Relaxed structures: SbTa on amorphous HfO2

The learned potential PET-MAD made the oxide and the electrode by melting and quenching. DFT then relaxed the atoms toward forces of 0.1 eV/Å.

A periodic stack of oxide and electrode (Hf42O84Sb26Ta25), relaxed in r2SCAN:
177
Lattice="10.5 0 0 0 10.5 0 0 0 27.3879" pbc="T T T"
O 7.464 0.777 0.032
O 10.252 0.079 0.119
O 6.74 4.806 0.127
O 4.575 3.444 0.209
Hf 3.505 1.677 0.292
O 2.099 5.761 0.321
Hf 6.904 2.717 0.709
O 8.866 3.337 0.683
Hf 6.01 10.123 0.772
Hf 6.302 6.791 0.894
O 4.779 8.47 0.913
O 1.975 8.299 0.97
O 7.484 8.678 1.103
O 10.312 5.346 1.198
O 4.439 6.03 1.17
O 10.05 8.105 1.393
O 2.721 0.299 1.592
O 5.308 1.462 1.562
Hf 0.43 3.444 1.609
Hf 0.699 9.858 1.734
O 2.55 2.88 1.819
O 7.957 6.056 1.92
Hf 1.045 6.725 2.046
Hf 4.092 4.316 2.157
O 6.094 3.906 2.318
O 0.407 1.48 2.357
O 7.683 2.01 2.671
Hf 8.459 8.021 2.848
O 6.045 10.016 2.827
O 9.335 9.968 2.862
O 1.473 4.825 3.067
O 6.084 7.424 3.059
Hf 4.498 8.624 3.102
O 2.827 7.302 3.238
Hf 2.517 1.32 3.403
Hf 7.734 4.38 3.449
O 9.624 3.48 3.575
Hf 5.974 1.474 3.663
O 10.112 7.073 3.705
Hf 9.316 1.233 3.783
O 4.146 2.64 3.778
O 1.48 9.943 3.753
O 4.298 5.182 3.921
O 4.113 0.089 4.181
O 7.774 5.952 4.64
O 1.332 2.158 4.755
O 6.535 3.428 4.785
O 8.02 8.483 4.794
O 7.489 0.768 4.919
Hf 0.905 4.064 4.864
Hf 3.195 6.515 5.105
O 4.466 8.156 5.145
O 9.918 0.363 5.524
Hf 4.673 3.795 5.501
Hf 9.481 6.813 5.745
Hf 6.403 7.193 5.66
O 1.467 7.415 5.663
Hf 1.032 9.419 5.663
O 2.64 4.58 5.761
O 10.126 4.98 5.991
O 4.786 1.804 6.194
O 5.054 5.756 6.212
Hf 4.476 10.36 6.163
Hf 8.209 9.857 6.26
O 9.891 8.655 6.627
O 6.208 9.35 6.58
O 2.612 10.033 6.628
O 7.826 7.041 6.954
Sb 9.481 2.679 9.013
Sb 0.009 5.567 8.987
Sb 1.279 8.033 9.326
Sb 8.24 10.301 9.493
Sb 1.671 0.729 9.595
Sb 3.612 5.357 9.775
Sb 6.959 6.995 10.113
Sb 4.732 2.477 10.354
Ta 1.442 3.384 10.418
Sb 4.557 9.858 10.83
Ta 9.533 7.732 11.042
Ta 8.827 4.97 11.132
Ta 7.839 2.264 11.288
Ta 10.161 0.492 11.557
Ta 6.113 4.595 11.645
Ta 1.313 6.018 11.58
Ta 4.691 6.96 11.867
Ta 7.127 9.616 12.022
Ta 2.655 1.188 12.272
Ta 3.283 4.051 12.419
Sb 1.399 8.946 12.474
Ta 0.149 3.079 12.82
Ta 5.624 1.512 13.044
Ta 7.285 6.846 13.024
Sb 9.952 5.921 13.619
Ta 4.009 9.23 13.553
Ta 8.537 1.102 13.7
Ta 9.355 8.811 13.703
Ta 7.974 3.869 13.756
Sb 2.935 6.459 13.973
Ta 0.836 0.487 14.416
Sb 5.289 4.071 14.4
Sb 2.204 2.928 14.781
Ta 6.607 9.694 14.787
Ta 4.014 0.814 15.34
Ta 1.316 8.291 15.332
Sb 5.993 6.965 15.566
Ta 9.944 2.615 15.694
Ta 6.889 2.001 15.801
Ta 8.736 7.166 15.954
Sb 9.186 10.22 16.118
Sb 3.899 8.687 16.606
Sb 7.934 4.55 16.773
Sb 1.744 0.332 17.173
Sb 0.73 6.354 17.262
Sb 4.581 2.615 17.609
Sb 5.91 0.121 17.784
Sb 0.937 3.182 18.097
Sb 8.628 2.351 18.377
Sb 8.589 8.712 18.446
Sb 0.821 8.21 19.33
O 3.014 0.89 20.583
O 7.397 4.702 20.559
O 0.109 6.621 20.632
O 7.789 7.836 20.995
Hf 1.66 2.154 21.216
Hf 8.605 6.102 21.2
O 5.838 10.058 21.323
O 2.178 4.066 21.4
O 10.341 1.768 21.722
O 4.931 2.8 21.92
Hf 4.415 0.72 21.961
Hf 1.345 5.827 22.123
Hf 6.533 3.999 22.2
Hf 7.207 9.107 22.4
O 9.945 5.232 22.532
O 9.301 9.798 22.461
O 3.393 6.008 22.6
O 3.357 9.573 22.949
O 2.638 1.93 23.027
O 8.003 2.977 22.992
O 7.531 5.715 22.954
Hf 9.162 1.194 23.209
Hf 3.433 3.874 23.245
O 1.352 7.617 23.206
O 7.237 0.469 23.39
O 5.678 7.939 23.509
Hf 3.558 7.686 23.74
O 5.333 4.548 23.833
O 1.528 4.615 23.852
Hf 10.388 8.804 23.935
O 8.424 8.014 23.95
O 4.839 0.919 24.101
Hf 9.138 4.384 24.119
O 0.876 0.09 24.349
O 9.973 2.595 24.596
Hf 3.1 0.138 24.708
Hf 6.979 6.97 24.8
O 8.95 0.291 25.261
Hf 6.546 0.69 25.292
O 3.434 3.712 25.338
O 7.62 5 25.294
O 2.823 6.441 25.351
O 3.354 8.831 25.518
O 10.164 5.186 25.731
O 10.276 8.364 25.824
Hf 5.417 4.361 25.888
Hf 1.704 4.798 25.877
Hf 0.22 1.304 25.975
O 6.53 2.644 25.957
O 6.8 9.264 25.962
O 5.375 6.541 26.168
O 2.223 1.092 26.254
O 4.776 0.473 26.624
O 7.987 7.099 26.702
Hf 8.774 9.173 26.796
O 0.911 3.093 27.037
Hf 3.328 7.343 27.141
Hf 8.776 5.292 27.27

A periodic stack of oxide and electrode (Hf42O84Sb26Ta25), relaxed in r2SCAN:
177
Lattice="10.5 0 0 0 10.5 0 0 0 26.7922" pbc="T T T"
O 5.438 3.613 0.011
Hf 1.134 0.573 0.389
O 0.632 9.122 0.447
Hf 4.782 5.639 0.526
O 3 7.506 0.473
O 9.28 0.558 0.58
Hf 7.857 3.763 0.723
O 9.245 7.338 0.749
O 7.335 9.13 0.68
O 6.909 5.486 0.903
Hf 3.841 2.703 1.101
O 5.331 0.973 1.201
Hf 1.009 7.318 1.308
O 5.332 7.305 1.629
O 1.888 3.271 1.65
Hf 7.386 7.359 1.715
Hf 4.126 9.022 1.737
O 2.594 10.313 1.735
O 9.666 3.461 1.85
O 7.329 2.442 2.144
O 4.248 4.556 2.105
O 0.591 0.945 2.364
Hf 9.15 1.437 2.477
O 0.66 5.817 2.651
O 2.682 8.085 3.038
O 0.087 8.363 2.993
Hf 6.002 1.226 3.144
O 4.198 2.237 3.092
O 7.83 0.192 3.261
Hf 0.763 3.814 3.404
O 4.933 9.846 3.42
O 7.269 8.174 3.472
Hf 1.31 9.927 3.509
O 7.935 5.742 3.571
Hf 4.326 4.066 4.097
O 9.463 2.479 4.249
O 2.498 4.845 4.278
Hf 10.084 6.79 4.285
O 6.275 3.116 4.475
O 4.941 5.965 4.494
O 1.606 2.435 4.602
Hf 2.902 6.854 4.609
O 10.156 10.44 4.668
Hf 8.177 4.105 4.866
O 10.104 4.82 4.868
Hf 6.739 6.821 5.015
Hf 8.052 9.569 5.025
O 2.645 10.434 4.991
O 6.276 0.609 5.166
O 1.142 7.191 5.354
O 8.771 7.727 5.448
Hf 4.633 9.702 5.484
O 3.769 8.005 5.905
O 6.353 8.627 5.886
O 4.145 3.103 5.96
Hf 9.763 1.427 6.059
Hf 2.582 1.66 6.08
O 7.293 5.306 6.141
Hf 5.962 2.171 6.338
O 8.021 2.656 6.425
O 8.549 0.051 6.681
O 4.401 0.732 6.837
O 0.93 1.542 7.142
Sb 1.982 4.873 8.573
Sb 0.744 8.618 8.736
Sb 4.217 7.003 8.886
Sb 5.977 3.29 9.161
Sb 9.274 3.884 9.249
Sb 5.789 10.376 9.923
Sb 7.524 7.726 10.113
Ta 3.027 9.234 10.177
Sb 9.411 0.367 10.324
Sb 3.407 1.897 10.259
Ta 1.881 6.754 10.706
Ta 4.129 4.712 10.821
Ta 7.128 4.91 11.063
Ta 1.481 3.787 11.187
Ta 10.146 8.429 11.418
Sb 9.858 5.613 11.613
Ta 4.96 7.529 11.576
Ta 1.463 0.755 11.8
Ta 9.195 2.64 11.77
Ta 6.054 2.388 12.054
Ta 7.176 9.819 12.321
Ta 4.258 10.479 12.424
Ta 7.7 7.084 12.925
Ta 2.216 8.54 12.899
Sb 2.774 5.704 13.143
Ta 3.587 2.846 13.163
Ta 5.572 5.25 13.339
Ta 10.104 10.424 13.381
Sb 0.702 2.673 13.797
Ta 8.361 4.345 13.805
Sb 7.875 1.573 14.137
Sb 10.266 7.555 14.285
Ta 5.09 8.309 14.255
Ta 2.394 0.228 14.584
Ta 8.01 9.24 14.762
Ta 5.377 0.576 14.898
Ta 6.008 3.366 15.325
Ta 2.272 7.29 15.494
Ta 7.386 6.286 15.571
Sb 4.625 5.921 15.938
Sb 3.385 2.553 15.988
Sb 10.397 10.487 16.321
Sb 9.532 4.295 16.451
Sb 3.647 9.381 16.744
Sb 1.711 5.011 17.113
Sb 6.489 8.892 17.093
Sb 6.512 1.57 17.66
Sb 0.709 8.14 17.715
Sb 6.319 4.665 17.929
Sb 8.759 6.59 18.102
Sb 9.333 1.968 18.166
O 1.297 0.053 19.942
O 3.615 5.038 19.998
O 4.173 1.49 20.212
O 0.67 6.596 20.288
Hf 1.753 4.904 20.397
O 9.187 8.547 20.448
Hf 0.747 8.787 20.714
O 1.45 2.923 20.831
O 4.959 7.469 20.875
O 7.883 1.143 21.016
Hf 5.247 5.488 21.025
Hf 2.466 1.121 21.107
O 6.259 3.565 21.085
Hf 5.874 1.489 21.39
O 9.703 4.42 21.475
O 6.174 9.919 21.486
Hf 9.328 6.564 21.727
Hf 8.309 9.777 21.738
O 7.264 5.792 21.779
O 2.449 9.261 21.879
Hf 4.519 8.977 22.026
Hf 7.854 3.83 22.425
O 1.986 4.96 22.384
O 10.25 10.035 22.387
O 0.341 7.621 22.465
O 4.156 0.669 22.588
O 7.888 8.025 22.743
Hf 0.631 3.399 22.801
O 4.672 5.601 22.874
O 1.731 1.689 23.081
O 6.694 2.188 23.176
O 9.356 2.662 23.529
O 9.201 5.683 23.562
Hf 6.585 6.716 23.74
O 5.13 8.29 23.772
Hf 0.884 9.018 23.825
O 6.891 4.604 24.111
O 3.973 3.241 24.19
Hf 3.052 5.199 24.216
O 2.319 7.132 24.335
Hf 3.271 1.251 24.383
O 1.27 4.117 24.611
O 2.669 9.777 24.716
Hf 5.86 3.024 24.821
O 10.095 8.032 24.983
O 5.19 1.062 25.085
O 7.979 10.347 25.139
O 0.112 0.013 25.176
Hf 9.226 1.545 25.206
O 4.754 6.274 25.35
O 7.548 7.075 25.421
Hf 3.723 8.111 25.364
Hf 9.349 6.195 25.464
O 7.463 2.229 26.101
O 9.238 4.306 26.174
O 0.27 2.242 26.286
Hf 6.349 0.142 26.428
O 2.81 1.609 26.418
Hf 9.179 9.169 26.432
O 3.042 4.602 26.453
O 0.667 6.028 26.591
O 4.817 9.323 26.592
Hf 1.031 4.057 26.7

A periodic stack of oxide and electrode (Hf42O84Sb26Ta25), relaxed in r2SCAN:
177
Lattice="10.5 0 0 0 10.5 0 0 0 27.5981" pbc="T T T"
Hf 8.882 9.956 0.21
Hf 5.877 7.487 0.335
O 4.857 0.871 0.507
O 2.188 0.962 0.651
O 10.204 8.461 0.75
O 1.715 5.86 0.911
O 7.164 9.232 0.884
O 5.197 3.96 1.142
O 7.233 1.606 1.207
O 2.273 8.634 1.212
O 7.282 6.299 1.415
O 4.726 8.966 1.422
O 4.201 6.423 1.474
O 9.759 5.478 1.574
O 0.253 2.852 1.744
O 2.822 3.72 1.767
O 9.798 0.198 1.9
Hf 5.95 0.11 2.196
Hf 0.985 4.69 2.412
Hf 2.768 1.71 2.488
Hf 8.823 2.055 2.458
Hf 0.44 9.044 2.634
Hf 4.454 4.769 2.817
O 7.936 3.819 2.918
O 4.581 1.416 2.974
Hf 3.696 7.989 2.975
Hf 8.414 5.775 3.147
O 1.931 10.486 3.201
O 9.416 7.702 3.302
O 1.648 7.446 3.372
O 7.521 0.632 3.494
O 2.571 5.095 3.841
O 5.052 6.51 3.753
O 5.126 9.432 3.778
O 10.166 4.83 4.052
O 9.657 1.9 4.323
O 2.071 2.455 4.281
O 4.969 3.828 4.572
O 10.434 9.668 4.613
O 7.682 6.583 4.927
Hf 1.247 0.662 5.108
O 3.319 8.147 5.058
Hf 1.921 6.651 5.274
Hf 9.192 8.07 5.28
Hf 8.003 0.815 5.4
Hf 9.999 3.436 5.682
Hf 2.951 3.822 5.677
Hf 4.641 9.769 5.705
Hf 5.57 6.441 5.754
O 6.037 0.941 5.865
O 2.875 0.15 5.975
O 3.605 5.74 6.149
O 0.258 7.289 6.125
O 8.07 2.774 6.198
Hf 5.921 3.126 6.202
O 1.188 4.588 6.178
O 8.27 9.57 6.176
O 0.456 1.923 6.47
O 5.584 8.216 6.524
O 6.274 4.943 6.826
O 4.131 2.917 6.958
Sb 4.142 9.94 8.915
Sb 1.724 1.622 9.179
Sb 7.079 8.665 9.238
Sb 10.2 3.631 9.402
Sb 7.76 0.854 9.872
Sb 4.354 5.621 9.903
Sb 1.362 6.134 10.086
Sb 0.513 9.566 10.38
Sb 8.795 6.436 10.638
Ta 2.934 8.344 10.801
Ta 2.361 3.592 11.06
Sb 4.844 2.302 11.217
Ta 5.494 10.119 11.345
Ta 10.046 1.657 11.377
Ta 5.659 7.404 11.655
Ta 8.567 9.056 11.763
Ta 2.609 0.842 12.01
Ta 0.013 4.626 12.259
Sb 7.94 3.541 12.47
Ta 5.407 4.693 12.495
Ta 2.928 6.069 12.569
Ta 0.422 7.372 12.682
Ta 7.763 6.397 13.273
Ta 3.624 8.956 13.303
Ta 0.527 10.081 13.26
Sb 8.254 0.627 13.609
Ta 3.374 3.299 13.822
Ta 6.478 8.945 13.757
Ta 5.231 1.034 13.918
Sb 0.682 2.384 13.85
Ta 4.93 6.571 14.549
Ta 9.238 8.579 14.685
Ta 2.557 0.621 14.945
Sb 9.862 5.686 14.944
Ta 1.871 8.236 15.305
Sb 5.64 3.979 15.382
Sb 2.334 5.415 15.414
Ta 4.594 9.23 15.944
Ta 10.294 0.356 16.007
Sb 8.573 2.766 16.179
Sb 7.092 7.446 16.206
Ta 7.281 10.473 16.219
Ta 4.918 1.563 16.531
Sb 2.446 2.636 17.163
Sb 10.394 8.082 17.309
Sb 3.858 6.884 17.357
Sb 2.242 10.048 17.684
Sb 10.307 2.529 18.397
Sb 6.736 2.052 18.553
Sb 5.562 9.845 18.551
Sb 8.993 10.391 18.614
O 0.596 8.614 20.655
O 1.377 1.976 21.069
O 3.289 10.461 21.143
O 5.209 1.557 21.206
O 3.776 4.104 21.28
Hf 1.285 10.274 21.408
O 7.19 9.49 21.53
O 8.833 6.573 21.558
Hf 3.29 2.222 21.678
O 10.246 4.196 21.719
O 5.305 7.586 21.745
Hf 5.165 10.05 21.821
O 9.97 0.56 21.912
O 6.546 4.686 21.86
Hf 4.071 5.897 22.09
O 2.229 6.53 22.123
O 8.226 2.617 22.198
Hf 0.398 7.347 22.173
Hf 7.26 7.618 22.31
Hf 6.226 2.808 22.526
Hf 8.508 4.745 22.52
Hf 0.004 2.513 22.665
Hf 8.408 10.455 22.988
O 9.191 8.547 23.126
O 1.332 9.055 23.098
O 6.428 0.702 23.279
O 2.131 1.172 23.269
O 4.29 2.599 23.46
O 4.262 9.673 23.627
O 4.637 5.577 23.923
O 7.521 6.214 23.899
O 1.548 3.608 23.97
O 10.396 6.449 24.03
O 9.465 3.911 24.209
O 7.043 8.839 24.214
O 9.254 1.284 24.258
O 6.866 3.534 24.37
Hf 2.361 10.061 24.5
Hf 2.98 2.513 25.013
Hf 8.823 7.593 25.006
Hf 5.732 10.226 25.068
Hf 0.62 4.919 25.24
Hf 6.066 5.243 25.197
Hf 8.463 2.595 25.529
O 3.869 0.618 25.661
O 1.422 1.178 25.672
O 6.774 1.28 25.99
O 9.199 9.216 25.992
O 2.155 6.072 26.073
O 4.508 3.519 26.17
O 2.161 8.946 26.216
O 7.384 6.757 26.41
O 9.99 6.488 26.492
O 5.136 8.919 26.525
O 1.996 3.57 26.608
O 9.925 3.842 26.651
O 4.958 6.071 26.722
O 7.307 3.988 26.846
O 9.373 1.369 27.071
Hf 0.729 2.107 27.344
Hf 1.225 7.48 27.374
Hf 5.874 2.517 27.521
Hf 3.39 4.973 27.461
Hf 8.576 5.444 27.575
Hf 3.498 9.914 27.559
